Relaxed structures: antimonene on PtS2

In the stack, the two sheets are strained by up to about 3% to share a cell.

The stack (Pt4S8Sb6), relaxed in r2SCAN+rVV10:
18
Lattice="7.0521 0 0 -3.5261 6.1073 0 0 0 21.6637" pbc="T T F"
S 0.006 2.033 7
S 3.527 2.037 6.999
S -1.766 5.087 7
S 1.761 5.093 7
Pt 0 0 8.248
Pt 3.524 0 8.248
Pt -1.76 3.052 8.247
Pt 1.763 3.055 8.248
S 1.759 1.025 9.494
S 5.282 1.012 9.497
S 0.001 4.074 9.501
S 3.538 4.067 9.487
Sb 2.669 0.158 13.027
Sb -0.858 2.215 13.022
Sb 2.643 4.244 13.037
Sb 0.312 0.173 14.654
Sb 3.838 2.205 14.651
Sb 0.304 4.239 14.679
